Relaxed point defects in Nb4MoO13 (Pm)

Each is one defect in a periodic cell, named by the atoms that it adds and removes. Nearby atoms may have rearranged, and its site needn't be the most stable one. Unless it was free, the lattice is the bulk crystal's, which may come from another functional.

One interstitial He atom (HeMo5Nb20O65), relaxed in r2SCAN with the lattice free:
91
Lattice="-7.6927 0 3.9787 -11.5211 0 -3.9776 -11.5211 -16.5605 -3.9776" pbc="T T T"
O -22.972 -12.84 -5.751
O -19.127 -12.843 -5.752
O -17.21 -10.241 -5.635
Nb -22.969 -12.864 -3.974
Nb -19.125 -12.865 -3.976
Nb -15.283 -12.864 -3.975
Nb -15.283 -3.758 -3.975
O -26.767 -14.75 -3.763
O -19.082 -14.751 -3.761
O -11.397 -14.75 -3.761
O -22.924 -14.749 -3.762
O -15.238 -14.749 -3.764
O -11.397 -1.872 -3.761
O -24.89 -12.37 -3.731
O -21.046 -12.37 -3.732
O -17.203 -12.37 -3.73
O -13.361 -12.369 -3.73
O -22.967 -10.689 -3.674
O -19.124 -10.696 -3.681
O -15.281 -10.685 -3.684
O -11.437 -10.694 -3.678
O -21.038 -8.311 -3.654
O -17.218 -8.311 -3.654
O -13.342 -8.311 -3.654
O -15.281 -5.937 -3.684
O -11.437 -5.928 -3.678
O -13.361 -4.253 -3.73
Nb -21.043 -10.203 -3.431
Nb -17.205 -10.203 -3.43
Nb -13.358 -10.203 -3.43
Nb -17.205 -6.419 -3.43
Nb -13.358 -6.419 -3.43
O -22.978 -12.84 -1.774
O -19.136 -12.842 -1.773
O -15.293 -12.84 -1.775
O -19.136 -3.78 -1.773
O -15.293 -3.782 -1.775
O -11.45 -3.782 -1.773
O -7.606 -3.78 -1.775
O -15.077 -0.031 -1.819
O -11.235 -0.031 -1.817
O -7.391 -0.031 -1.818
O -21.038 -10.242 -1.656
O -17.207 -10.238 -1.656
O -13.364 -10.237 -1.656
O -9.519 -10.234 -1.656
O -21.038 -6.38 -1.656
O -17.207 -6.384 -1.656
O -13.364 -6.385 -1.656
O -9.519 -6.388 -1.656
O -5.689 -6.381 -1.658
He -22.97 -8.311 -1.578
Mo -18.781 -0.031 -0.107
Mo -14.939 -0.031 -0.108
Mo -11.096 -0.031 -0.107
Mo -7.253 -0.031 -0.108
Mo -3.411 -0.031 -0.108
Nb -19.133 -12.865 0.004
Nb -15.291 -12.865 0.002
Nb -19.133 -3.757 0.004
Nb -15.291 -3.757 0.002
Nb -11.448 -3.758 0.003
Nb -7.604 -3.757 0.002
O -17.062 -0.031 0.134
O -13.219 -0.031 0.133
O -9.377 -0.031 0.134
O -5.533 -0.031 0.134
O -1.691 -0.031 0.133
O -17.211 -12.371 0.249
O -17.211 -4.251 0.249
O -13.369 -4.253 0.247
O -9.525 -4.252 0.246
O -5.682 -4.252 0.248
O -15.246 -1.872 0.215
O -11.403 -1.873 0.216
O -7.561 -1.872 0.216
O -3.717 -1.873 0.214
O -15.291 -10.693 0.295
O -17.211 -8.311 0.319
O -13.375 -8.311 0.322
O -15.291 -5.929 0.295
O -11.446 -5.933 0.303
O -7.602 -5.926 0.297
Nb -17.211 -10.202 0.548
Nb -13.371 -10.203 0.547
Nb -17.211 -6.42 0.548
Nb -13.371 -6.419 0.547
Nb -9.522 -6.419 0.547
O -11.457 -3.783 2.204
O -11.242 -0.031 2.16
O -7.399 -0.031 2.161
